Relaxed structures from a DFT study of interstitial Si in InAl7N8 (Cm)

They can include metastable forms and reference structures, such as a clean host or a free molecule. Learned potentials proposed many of the starting structures, and made any amorphous part.

A periodic cell (Al28In4N32Si, charge +2), relaxed in r2SCAN:
65
Lattice="-5.0701 6.3149 5.4776 5.0701 6.3149 -5.4776 -5.1002 6.3149 -5.4806" pbc="T T T"
Al 0.252 11.217 -8.148
N -0.108 9.471 -7.56
Al -3.235 9.472 -7.425
Al -2.614 15.786 -7.355
N -0.598 12.639 -7.309
Al -2.555 12.652 -7.33
Al -0.048 6.329 -5.464
N 1.899 6.326 -5.484
N -3.215 9.472 -5.51
In -0.012 9.471 -5.485
N 2.126 9.471 -5.493
N -3.004 12.643 -5.493
Al -0.048 12.614 -5.465
N -3.152 15.786 -5.474
Al -2.575 7.901 -4.569
Al -2.574 11.042 -4.569
Al -2.504 14.19 -4.58
N -0.693 7.791 -4.499
Al 2.526 7.899 -4.545
N -5.769 7.974 -4.478
N -5.768 10.968 -4.478
N -0.693 11.153 -4.5
N -5.777 17.169 -4.352
N -5.778 14.405 -4.348
Si -6.348 15.787 -3.328
N -2.994 4.797 -2.75
N -3.205 7.932 -2.751
Al -0.008 7.898 -2.76
N -3.205 11.012 -2.752
Al -0.007 11.045 -2.761
Al -0.166 4.85 -2.744
N 1.702 4.903 -2.723
Al -5.111 7.929 -2.74
N 1.894 7.897 -2.744
Al -5.111 11.013 -2.74
Al -4.816 14.04 -2.667
N -2.993 14.145 -2.75
N -5.813 9.472 -1.984
N -0.734 6.415 -1.924
Al -2.514 9.472 -1.857
N -0.733 12.528 -1.925
Al -7.625 12.605 -1.852
Al -2.504 3.157 -1.842
N -0.519 3.157 -1.839
Al -2.572 6.403 -1.828
N -0.588 9.472 -1.836
Al -2.571 12.539 -1.828
N -5.668 12.618 -1.831
Al 0.059 9.471 -0.079
N -3.171 6.302 -0.007
In 0 6.329 -0.004
In -5.094 9.472 -0.038
N -2.98 9.471 -0.014
N -8.074 12.615 -0.015
In -0.001 12.615 -0.006
Al -0.073 3.156 0.058
Al -2.544 4.729 0.932
Al -7.575 11.068 0.897
N -5.728 7.771 0.957
Al -2.718 7.849 0.963
Al -2.72 11.093 0.963
N -5.728 11.172 0.956
N -3.175 4.731 2.733
Al -5.235 7.778 2.734
N -3.367 7.725 2.755

A periodic cell (Al28In4N32Si, charge +4), relaxed in r2SCAN:
65
Lattice="-5.0701 6.3149 5.4776 5.0701 6.3149 -5.4776 -5.1002 6.3149 -5.4806" pbc="T T T"
Al 0.024 11.017 -8.136
N -0.715 9.47 -7.401
Al -2.585 9.452 -7.269
N -0.675 12.629 -7.269
Al -2.584 15.805 -7.27
Al 2.562 9.414 -7.244
Si -2.452 12.625 -7.225
In -5.001 6.317 -5.483
N -2.791 6.315 -5.469
N -2.926 12.628 -5.547
In 0.046 9.443 -5.444
N 2.144 9.447 -5.423
Al -5.044 9.473 -5.392
N -3.109 9.485 -5.429
In -5.057 12.629 -5.432
Al -5.042 15.782 -5.396
N -3.107 15.773 -5.429
N 2.115 6.314 -5.309
Al 2.752 7.952 -4.537
N -5.723 10.931 -4.469
Al -2.5 11.055 -4.493
N -0.64 11.142 -4.45
Al -2.501 14.203 -4.494
N -5.722 14.327 -4.47
N -0.567 7.7 -4.37
N -5.588 7.998 -4.416
Al -2.576 7.956 -4.429
N -5.58 17.26 -4.419
Al 0.89 6.302 -3.909
N 1.9 4.922 -2.706
N 1.904 7.704 -2.697
Al -5.048 7.927 -2.658
Al -5.088 11.029 -2.725
N -3.175 11.059 -2.69
Al -0.013 11.082 -2.709
Al -5.088 14.229 -2.726
N -3.176 14.199 -2.691
N -3.13 4.711 -2.636
N -3.135 7.918 -2.636
Al -0.153 4.621 -2.538
Al -0.13 8.007 -2.542
N -0.643 6.316 -1.958
Al -7.673 12.629 -1.985
N -5.785 9.475 -1.921
N -5.755 12.629 -1.923
N -0.68 12.629 -1.919
Al -2.567 6.316 -1.772
Al -2.505 9.527 -1.77
Al -2.589 12.629 -1.765
N -0.582 3.077 -1.729
N -0.579 9.548 -1.732
Al -5.947 12.632 -0.126
N -3.129 6.314 0.047
In -5.021 9.501 0.034
Al -5.074 6.315 0.094
N -2.923 9.495 0.053
Al -2.31 10.99 0.934
Al -2.505 4.727 0.954
N -5.711 7.803 1.028
Al -2.504 7.901 0.953
Al -7.649 10.987 1.046
N -5.636 11.244 1.108
N -3.18 4.705 2.753
Al -5.084 7.86 2.768
N -3.181 7.924 2.752

A periodic cell (Al28In4N32Si), relaxed in r2SCAN:
65
Lattice="-5.0701 6.3149 5.4776 5.0701 6.3149 -5.4776 -5.1002 6.3149 -5.4806" pbc="T T T"
Al -0.058 10.98 -8.228
N -0.728 9.433 -7.426
Al -2.618 9.434 -7.272
Al 2.558 9.419 -7.309
Al -2.505 12.621 -7.284
N -0.6 12.598 -7.318
N -2.982 6.406 -5.451
In 0.018 9.46 -5.482
N 2.117 9.453 -5.478
N -2.964 12.52 -5.458
Al -0.048 12.574 -5.478
In -5.077 12.681 -5.457
In -5.068 18.832 -5.47
Al 0.002 6.33 -5.435
N 1.907 6.286 -5.397
N -3.192 9.444 -5.439
Si -3.629 15.385 -5.296
N -0.659 7.782 -4.471
N -5.763 7.938 -4.518
Al -2.537 7.924 -4.527
Al 2.544 7.861 -4.548
N -5.764 10.941 -4.512
Al -2.559 10.962 -4.531
N -0.702 11.135 -4.501
N -5.99 14.181 -4.354
N -5.905 17.239 -4.433
Al -2.431 13.837 -4.213
N -3.175 4.679 -2.772
Al -5.082 7.825 -2.799
N -3.206 7.836 -2.758
Al -0.065 11.032 -2.76
Al -5.083 11.057 -2.781
Al -0.044 7.897 -2.711
N 1.911 7.903 -2.702
N -3.21 11.048 -2.738
Al -5.15 14.16 -2.691
Al 0.014 4.745 -2.63
N 1.896 4.73 -2.622
N -3.213 14.091 -2.514
N -5.631 9.43 -2.116
Al -7.513 9.576 -2.131
N -0.806 9.47 -1.957
N -0.722 6.323 -1.93
Al -2.682 9.436 -1.918
N -0.731 12.579 -1.94
N -0.602 3.135 -1.809
Al -2.61 6.295 -1.839
Al -7.605 12.562 -1.797
N -5.692 12.562 -1.781
Al -2.603 12.533 -1.711
N -7.528 10.098 -0.394
Al -0.04 3.125 0.038
N -3.21 6.271 -0.041
N -2.947 9.427 0.003
Al -0.8 9.385 -0.029
In -5.285 9.469 -0.035
Al -2.536 4.751 0.864
Al -2.731 7.784 1.018
Al -2.683 11.051 1.034
Al -7.406 11.277 0.995
N -5.65 7.711 1.06
N -5.549 11.215 1.1
N -3.214 4.789 2.614
Al -5.077 7.845 2.83
N -3.213 7.842 2.846

A periodic cell (Al28In4N32Si, atomic moments summing to 1 μB), relaxed in r2SCAN:
65
Lattice="-5.0701 6.3149 5.4776 5.0701 6.3149 -5.4776 -5.1002 6.3149 -5.4806" pbc="T T T"
Al -0.048 10.983 -8.247
N -0.725 9.441 -7.431
Al -2.62 9.439 -7.279
Al -2.496 12.61 -7.292
N -0.59 12.595 -7.319
N -2.977 6.381 -5.458
In 0.028 9.449 -5.487
N 2.126 9.454 -5.491
N -2.924 12.47 -5.464
Al -0.047 12.556 -5.482
In -5.039 12.72 -5.467
In -5.071 18.838 -5.471
Al -0.018 6.344 -5.441
N 1.882 6.315 -5.431
N -3.186 9.428 -5.445
Si -3.726 15.401 -5.264
Al 2.552 7.866 -4.559
N -0.664 7.789 -4.453
N -5.753 7.948 -4.52
Al -2.538 7.909 -4.53
Al -2.539 10.933 -4.531
N -5.744 10.96 -4.523
N -0.679 11.115 -4.479
N -6.023 14.181 -4.354
N -5.981 17.308 -4.413
Al -2.409 13.801 -4.28
N -3.163 4.701 -2.756
Al -5.074 7.826 -2.797
N -3.194 7.843 -2.752
Al -5.081 11.055 -2.786
Al -0.026 7.895 -2.691
N 1.928 7.881 -2.732
N -3.199 11.038 -2.741
Al -0.042 11.031 -2.74
Al -5.148 14.179 -2.714
Al -0.001 4.75 -2.631
N 1.874 4.731 -2.619
N -3.196 14.107 -2.589
N -5.627 9.429 -2.112
Al -7.509 9.529 -2.099
N -0.719 6.323 -1.925
Al -2.663 9.437 -1.913
N -0.764 9.475 -1.884
N -0.73 12.581 -1.941
Al -2.509 3.118 -1.845
N -0.604 3.136 -1.816
Al -2.603 6.301 -1.827
Al -7.598 12.575 -1.809
N -5.685 12.579 -1.794
Al -2.605 12.541 -1.737
N -7.539 10.02 -0.35
Al -0.034 3.134 0.034
N -3.216 6.263 -0.03
N -2.949 9.437 0.012
In -5.255 9.467 -0.047
Al -0.898 9.428 0.058
Al -2.519 4.747 0.871
N -5.646 7.713 1.045
Al -2.754 7.769 1.021
Al -2.741 11.096 1.037
Al -7.427 11.247 0.996
N -5.553 11.209 1.084
N -3.186 4.769 2.643
Al -5.089 7.848 2.827
N -3.225 7.842 2.845

A periodic cell (Al28In4N32Si, charge -2), relaxed in r2SCAN:
65
Lattice="-5.0701 6.3149 5.4776 5.0701 6.3149 -5.4776 -5.1002 6.3149 -5.4806" pbc="T T T"
Al -0.003 10.988 -8.131
Al -2.515 12.624 -7.664
N -0.72 9.412 -7.408
N -0.59 12.622 -7.351
Al -2.612 9.392 -7.286
N -2.88 12.622 -5.642
N -3.029 6.309 -5.468
In 0.091 9.267 -5.459
N -3.188 9.485 -5.514
N 2.191 9.541 -5.466
In -4.969 12.622 -5.535
Al -0.043 12.621 -5.5
N -3.188 15.761 -5.513
Al -0.683 6.308 -5.363
In 4.829 6.308 -5.423
Al -2.48 11.026 -4.687
Al -2.48 14.219 -4.687
N -0.609 11.103 -4.55
Al -2.794 7.953 -4.475
N -5.748 11 -4.501
N -5.748 14.245 -4.502
N -0.963 7.865 -4.356
Al 2.72 8.108 -4.365
N -5.523 8.171 -4.424
N -5.52 17.075 -4.424
N 2.841 6.308 -4.279
N -3.168 10.993 -2.912
N -3.168 14.251 -2.913
Al -0.003 11.039 -2.786
Al -5.101 11.062 -2.752
Al -5.101 14.183 -2.752
N 1.821 4.569 -2.666
Al -0.072 4.71 -2.737
Al -5.075 7.942 -2.653
Al -0.074 7.905 -2.737
N 1.819 8.049 -2.667
N -3.209 4.7 -2.62
N -3.212 7.916 -2.619
Al -2.522 12.622 -2.148
N -0.702 6.307 -1.966
N -0.64 12.622 -2.039
N -5.792 9.518 -1.93
Al -7.707 12.622 -1.867
N -5.821 12.622 -1.889
Al -2.496 3.108 -1.839
N -0.603 3.113 -1.825
Al -2.595 6.308 -1.81
Al -7.685 9.54 -1.807
Al -2.497 9.507 -1.839
N -0.603 9.502 -1.824
Si -3.487 12.624 -0.11
Al 0.013 3.244 -0.014
N -3.165 6.309 0.012
N -2.88 9.392 0.012
Al 0.013 9.372 -0.013
In -4.981 9.66 0.019
Al -2.517 4.793 0.93
N -5.679 7.824 0.928
Al -2.517 7.823 0.931
Al -7.861 10.979 1.001
Al -2.35 10.823 1.112
N -6.03 11.065 1.121
N -3.182 4.756 2.723
Al -5.073 7.891 2.692
N -3.181 7.86 2.725

A periodic cell (Al28In4N32Si, charge -1, atomic moments summing to 0.5 μB), relaxed in r2SCAN:
65
Lattice="-5.0701 6.3149 5.4776 5.0701 6.3149 -5.4776 -5.1002 6.3149 -5.4806" pbc="T T T"
Al 0.016 10.997 -8.097
N -0.725 9.42 -7.406
Al -2.524 12.622 -7.425
Al -2.615 9.405 -7.289
N -0.606 12.623 -7.323
Al -2.615 15.841 -7.289
In 0.067 9.275 -5.458
Al -5.081 9.532 -5.481
N -3.186 9.477 -5.519
In -5.012 12.623 -5.485
N -2.912 12.623 -5.548
Al -0.024 12.622 -5.479
Al -5.081 15.713 -5.481
N -3.186 15.767 -5.52
Al -0.806 6.306 -5.367
N 2.185 9.44 -5.449
N 2.772 6.308 -4.693
Al -2.48 10.998 -4.675
Al -2.479 14.247 -4.675
N -0.61 11.101 -4.555
Al -2.791 7.962 -4.455
N -5.765 10.964 -4.504
N -5.765 14.281 -4.504
N -5.484 8.124 -4.394
N -5.482 17.121 -4.395
N -0.949 7.869 -4.335
Al 2.787 8.06 -4.315
N -3.168 10.952 -2.926
N -3.167 14.294 -2.926
Al -0.012 11.031 -2.79
Al -5.111 11.052 -2.757
Al -5.111 14.194 -2.757
Al -0.05 4.726 -2.722
N 1.876 4.652 -2.658
Al -0.049 7.889 -2.722
N 1.876 7.963 -2.658
N -3.196 4.707 -2.59
Al -5.054 7.934 -2.619
N -3.196 7.91 -2.59
Al -2.545 12.623 -2.253
N -0.667 12.623 -2.07
N -0.678 6.308 -1.942
N -5.795 9.51 -1.929
Al -7.718 12.623 -1.91
N -5.852 12.623 -1.934
Al -2.481 3.111 -1.835
N -0.584 3.121 -1.815
Al -2.567 6.308 -1.796
Al -2.481 9.505 -1.835
N -0.584 9.494 -1.816
Si -3.633 12.622 -0.307
N -3.152 6.308 0.021
N -2.885 9.491 0.029
In -5.003 9.657 0.02
N -8.047 12.623 0.001
In -0.199 12.623 -0.001
Al -2.532 4.754 0.925
N -5.679 7.828 0.922
Al -2.531 7.862 0.925
Al -7.864 10.968 1.022
N -6.021 11.06 1.144
Al -2.282 10.87 1.163
N -3.197 4.732 2.714
Al -5.082 7.9 2.687
N -3.196 7.884 2.714

A periodic cell (Al28In4N32Si, charge +1, atomic moments summing to 0.5 μB), relaxed in r2SCAN:
65
Lattice="-5.0701 6.3149 5.4776 5.0701 6.3149 -5.4776 -5.1002 6.3149 -5.4806" pbc="T T T"
In -0.012 12.605 -10.93
Al 0.292 11.26 -8.203
N 0.13 9.463 -7.615
Al -3.212 9.476 -7.371
Al -2.549 12.625 -7.357
Al 2.477 9.47 -7.343
N -0.59 12.639 -7.318
Al -2.629 15.787 -7.35
Al -0.051 6.33 -5.471
N -3.261 9.468 -5.461
In -0.034 9.468 -5.539
N 2.113 9.471 -5.488
N -2.946 12.608 -5.529
Al -0.053 12.611 -5.471
N -3.189 15.786 -5.465
In -5.062 12.658 -5.433
Al -2.573 7.906 -4.566
Al 2.516 7.899 -4.551
Al -2.57 11.031 -4.569
Al -2.505 14.169 -4.605
N -0.688 7.798 -4.494
N -5.784 7.978 -4.477
N -5.788 10.959 -4.481
N -0.684 11.138 -4.498
N -5.86 14.442 -4.311
N -5.836 17.153 -4.313
Si -6.34 15.792 -3.149
N -2.947 4.842 -2.772
N 1.681 4.886 -2.751
Al -5.117 11.018 -2.75
N -3.204 11.012 -2.753
Al -0.005 11.041 -2.753
Al -4.778 13.983 -2.751
N -2.943 14.104 -2.773
Al -0.187 4.839 -2.739
Al -5.115 7.933 -2.745
N -3.204 7.928 -2.75
Al -0.005 7.898 -2.748
N 1.894 7.893 -2.745
N -5.827 9.475 -1.986
N -0.71 6.416 -1.893
Al -2.524 9.472 -1.863
N -0.714 12.525 -1.906
Al -7.626 12.631 -1.872
N -0.552 3.158 -1.833
Al -2.549 6.416 -1.813
N -0.597 9.472 -1.824
Al -2.553 12.527 -1.821
N -5.668 12.623 -1.834
N -3.174 6.313 -0.003
In -5.103 9.473 -0.044
N -3.004 9.475 -0.038
Al -0.003 9.469 -0.034
N -8.043 12.638 -0.039
N -3.171 12.634 -0.008
Al -0.112 3.156 0.055
Al -2.555 4.73 0.927
N -5.73 7.771 0.947
Al -7.571 11.08 0.876
N -5.73 11.173 0.949
Al -2.716 7.88 0.961
Al -2.71 11.069 0.957
N -3.177 4.737 2.735
N -3.389 7.747 2.736
Al -5.258 7.793 2.735

A periodic cell (Al28In4N32Si, charge +3, atomic moments summing to 0.6 μB), relaxed in r2SCAN:
65
Lattice="-5.0701 6.3149 5.4776 5.0701 6.3149 -5.4776 -5.1002 6.3149 -5.4806" pbc="T T T"
Al 0.188 11.18 -8.139
N -0.424 9.471 -7.554
Al -2.607 15.787 -7.36
Al -3.321 9.472 -7.285
N -0.593 12.638 -7.306
Al -2.523 12.656 -7.318
Al -0.056 6.336 -5.47
N 1.892 6.35 -5.498
In -0.01 9.47 -5.491
N 2.125 9.471 -5.508
In -5.09 12.63 -5.49
N -2.996 12.642 -5.484
Al -0.056 12.607 -5.47
N -3.133 15.786 -5.478
Al -5.185 9.471 -5.356
N -3.235 9.472 -5.432
Al -2.501 14.197 -4.568
N -0.687 7.793 -4.502
Al -2.565 7.894 -4.542
Al 2.522 7.899 -4.54
N -5.778 7.961 -4.46
N -5.778 10.981 -4.461
Al -2.565 11.049 -4.542
N -0.687 11.149 -4.502
N -5.79 14.41 -4.389
N -5.79 17.163 -4.39
Si -6.43 15.787 -3.482
Al -0.098 4.838 -2.754
Al -0.008 7.894 -2.765
Al -0.008 11.049 -2.764
N -3.047 4.745 -2.74
N 1.825 4.819 -2.726
Al -5.1 7.921 -2.728
N -3.193 7.913 -2.734
N 1.894 7.882 -2.742
Al -5.1 11.022 -2.729
N -3.193 11.03 -2.734
Al -4.882 14.078 -2.661
N -3.047 14.197 -2.74
N -5.805 9.471 -1.989
N -0.714 6.38 -1.941
Al -2.507 9.472 -1.867
N -0.714 12.563 -1.941
Al -2.445 3.156 -1.835
N -0.441 3.157 -1.818
Al -2.571 6.363 -1.842
N -0.584 9.471 -1.85
Al -7.594 12.602 -1.841
N -5.663 12.619 -1.829
Al -2.571 12.58 -1.842
Al 0.092 9.471 -0.116
N -3.177 6.278 -0.02
In -5.103 9.472 -0.048
N -2.974 9.472 -0.015
N -8.067 12.616 -0.006
Al -2.548 4.728 0.937
Al -2.734 7.816 0.898
Al -7.572 11.061 0.91
Al -2.734 11.127 0.897
N -5.709 7.771 0.972
N -5.71 11.172 0.972
N -3.176 4.746 2.735
Al -5.168 7.79 2.724
N -3.245 7.809 2.752
In -5.061 6.313 5.469

A periodic cell (Al56In8N64Si, charge +2), relaxed in r2SCAN:
129
Lattice="-10.1702 -6.3149 -0.003 10.1702 -6.3149 0.003 0.0301 -6.3149 10.9582" pbc="T T T"
Al -0.032 -9.472 0.029
N 1.914 -9.472 0.022
N -8.081 -6.336 0.003
Al -5.11 -6.329 0.01
N -3.153 -6.333 0.009
In -0.015 -6.305 0.002
N 2.09 -6.294 0.006
Al 5.061 -6.301 0.013
N 7.018 -6.297 0.012
N 1.971 -3.158 0.031
In -0.016 -0.01 0.002
Al 2.519 -11.057 0.942
Al -7.546 -7.877 0.938
Al 2.519 -7.887 0.942
Al 2.625 -4.753 0.941
Al -2.533 -11.037 0.965
N -0.645 -10.955 1.028
N -0.645 -7.99 1.029
Al -2.533 -7.907 0.964
Al 7.453 -7.858 0.969
N -5.692 -7.786 1.005
N 4.393 -7.759 0.986
N -5.778 -4.871 0.982
Al -2.717 -4.773 0.965
N 4.479 -4.843 1.008
N -0.672 -4.539 1.132
N -0.673 -1.777 1.133
Si -1.265 -3.158 2.127
N -8.108 -7.854 2.745
Al 4.97 -7.79 2.737
Al -5.2 -4.84 2.734
N 2.063 -4.776 2.746
Al 0.257 -14.045 2.842
Al -5.075 -11.056 2.765
N -3.158 -11.046 2.765
Al 0.015 -11.009 2.771
N 1.936 -11.029 2.772
Al -5.075 -7.889 2.765
N -3.158 -7.899 2.764
Al 0.015 -7.937 2.771
N 1.936 -7.916 2.771
N 6.83 -7.722 2.774
N -3.34 -4.907 2.769
Al 0.257 -4.901 2.841
N -0.169 -3.158 3.437
N -0.69 -9.473 3.537
N 4.589 -9.472 3.65
Al 7.005 -9.473 3.552
N -5.793 -6.355 3.563
N 4.377 -6.275 3.566
Al -2.507 -12.593 3.664
N -0.552 -12.607 3.682
Al 2.542 -12.6 3.695
Al -7.543 -9.472 3.663
N -5.631 -9.472 3.67
Al -2.584 -9.472 3.665
Al 2.614 -9.472 3.656
Al -2.507 -6.351 3.663
N -0.553 -6.338 3.682
Al 2.542 -6.345 3.694
In 0.02 -15.787 5.519
In -5.038 -12.62 5.497
N -2.933 -12.616 5.49
Al -0.002 -12.613 5.545
N 1.94 -12.629 5.516
N -8.035 -9.472 5.485
Al -5.082 -9.472 5.52
N -3.13 -9.472 5.511
In 0.047 -9.473 5.486
N 2.165 -9.473 5.483
N 7.004 -9.473 5.464
In -5.038 -6.324 5.496
N -2.933 -6.329 5.49
Al -0.002 -6.332 5.545
N 1.94 -6.316 5.516
Al 5.039 -9.473 5.561
Al -2.53 -14.206 6.411
Al 2.574 -14.214 6.438
Al 2.566 -11.055 6.444
Al 7.64 -11.054 6.414
Al -7.597 -11.045 6.435
Al -2.518 -11.041 6.442
Al -2.518 -7.903 6.442
Al 2.566 -7.889 6.444
N -0.653 -14.091 6.49
N -0.638 -11.15 6.507
N 4.439 -10.951 6.502
N -5.724 -10.936 6.495
N -5.724 -8.008 6.495
N 4.439 -7.994 6.502
N -0.638 -7.795 6.507
N -0.653 -4.854 6.49
N -3.157 -14.228 8.225
Al 0.006 -14.188 8.239
N 1.914 -14.185 8.241
Al 5.087 -14.229 8.235
N -8.257 -11.074 8.238
Al 0.016 -11.068 8.234
N 1.924 -11.061 8.25
Al 10.176 -11.071 8.242
Al -5.084 -11.03 8.233
N -3.165 -11.033 8.246
Al 5.1 -11.037 8.237
N 7.014 -11.031 8.228
N -3.165 -7.912 8.246
Al 0.017 -7.876 8.235
N 1.924 -7.884 8.25
Al 5.099 -7.907 8.237
N -0.696 -12.615 9.017
N -5.797 -9.472 8.988
N 4.413 -9.472 9
N -0.696 -6.329 9.018
Al -2.472 -15.787 9.117
N -0.554 -15.787 9.139
Al 2.486 -15.787 9.12
Al -7.568 -12.63 9.123
N -5.647 -12.631 9.139
Al -2.589 -12.632 9.112
Al 2.603 -12.629 9.126
N 4.523 -12.628 9.142
Al 7.582 -12.628 9.115
Al -2.502 -9.472 9.129
Al 2.541 -9.473 9.114
N -0.562 -9.472 9.159
In -5.005 -15.787 10.94
In 5.049 -15.787 10.945
Al 0.124 -9.473 10.898
N -2.901 -15.787 10.954
N -2.991 -9.473 10.956

A periodic cell (Al56In8N64Si, charge +4), relaxed in r2SCAN:
129
Lattice="-10.1702 -6.3149 -0.003 10.1702 -6.3149 0.003 0.0301 -6.3149 10.9582" pbc="T T T"
In -5.033 -9.486 0.002
N -2.928 -9.457 0.01
Al 0.036 -9.451 0.013
N 1.982 -9.463 0.036
N -8.004 -6.315 0.013
Al -5.087 -6.315 0.035
N -3.126 -6.315 0.024
N -2.927 -3.174 0.01
Al 0.036 -3.178 0.013
N 1.982 -3.167 0.036
In -5.032 -3.144 0.002
N 7.178 -6.315 0.135
Al -2.351 -10.972 0.881
Al 7.821 -7.973 0.883
Al -2.495 -7.873 0.948
Al -2.494 -4.757 0.949
Al 2.578 -11.064 0.966
N -0.544 -10.919 1.007
N -0.595 -7.994 1.011
Al 2.505 -7.96 1.026
Al -7.593 -7.881 0.964
N -5.714 -7.802 1.019
N -5.713 -4.827 1.019
Al 2.506 -4.67 1.027
N -0.595 -4.634 1.011
N -0.542 -1.71 1.007
N 4.52 -7.702 1.087
N 4.519 -4.927 1.087
Al 5.97 -6.318 1.532
N -3.223 -11.242 2.731
N 6.947 -7.703 2.734
N 1.91 -11.054 2.78
Al 0.02 -11.02 2.755
N -8.261 -7.891 2.777
N -3.156 -7.887 2.754
Al -0.01 -7.914 2.774
N 1.932 -7.927 2.803
Al -5.069 -7.844 2.755
Al -5.069 -4.787 2.754
N -3.156 -4.744 2.754
Al -0.01 -4.716 2.774
N 1.931 -4.703 2.804
Al 0.02 -1.61 2.755
Al -5.246 -10.946 2.92
Al 4.919 -7.999 2.923
N -0.725 -9.492 3.517
N -5.775 -6.316 3.53
N 4.395 -6.315 3.523
N -0.726 -3.138 3.517
N -0.698 -12.63 3.64
Si -2.466 -12.63 3.685
Al 2.521 -12.63 3.667
N 4.489 -9.554 3.72
Al 2.559 -9.523 3.7
Al 7.58 -9.511 3.682
Al -7.61 -9.423 3.698
N -5.68 -9.393 3.717
Al -2.589 -9.434 3.679
Al -2.474 -6.315 3.669
N -0.549 -6.315 3.674
Al 2.454 -6.315 3.697
N -2.949 -12.63 5.359
In -5.087 -12.63 5.526
Al -0.012 -12.63 5.539
N 1.921 -12.63 5.495
N -8.058 -9.48 5.499
N -3.153 -9.475 5.494
In 0.007 -9.463 5.49
N 2.112 -9.466 5.502
N 7.016 -9.471 5.498
In -5.06 -6.315 5.488
N -2.951 -6.315 5.487
Al -0.006 -6.315 5.538
N 1.956 -6.315 5.526
In 0.007 -3.167 5.489
Al 5.074 -9.499 5.565
Al -5.096 -9.447 5.561
Al -2.525 -14.226 6.421
Al 2.549 -14.218 6.42
Al -2.525 -11.035 6.422
Al 2.549 -11.042 6.421
N -0.669 -14.093 6.475
N -0.668 -11.167 6.475
Al 7.651 -11.066 6.454
Al -7.613 -11.047 6.455
N 4.423 -10.95 6.502
N -5.723 -10.928 6.504
N -5.747 -7.996 6.499
N 4.447 -8.017 6.507
Al -2.519 -7.879 6.451
Al 2.557 -7.898 6.458
N -0.645 -7.78 6.506
N -0.646 -4.85 6.506
N -3.15 -14.219 8.222
Al -0.018 -14.211 8.216
N 1.886 -14.224 8.214
N -3.149 -11.042 8.223
Al -0.018 -11.049 8.216
N 1.886 -11.037 8.215
Al 5.089 -11.028 8.227
Al -5.081 -7.918 8.223
Al 0.019 -7.87 8.244
Al 0.018 -4.76 8.244
N -8.236 -11.073 8.258
Al -5.067 -11.033 8.253
N 6.998 -11.042 8.268
N -3.172 -7.903 8.264
N 1.935 -7.873 8.261
Al 5.103 -7.913 8.256
N -0.659 -12.63 8.997
Al 2.492 -12.631 8.951
N 4.419 -12.631 9.032
N -5.762 -9.46 9.027
N 4.408 -9.486 9.03
N -0.694 -6.315 9.017
Al -2.461 -15.784 9.116
N -0.546 -15.79 9.148
Al 2.519 -15.794 9.125
Al -7.534 -12.63 9.135
N -5.616 -12.63 9.149
Al -2.564 -12.631 9.126
Al -2.461 -9.477 9.116
N -0.546 -9.469 9.148
Al 2.52 -9.467 9.125
Al 7.593 -12.63 9.152
Al 4.215 -12.629 10.821
In -10.068 -12.629 10.929
In 0.074 -12.629 10.935
N 2.307 -12.63 10.953
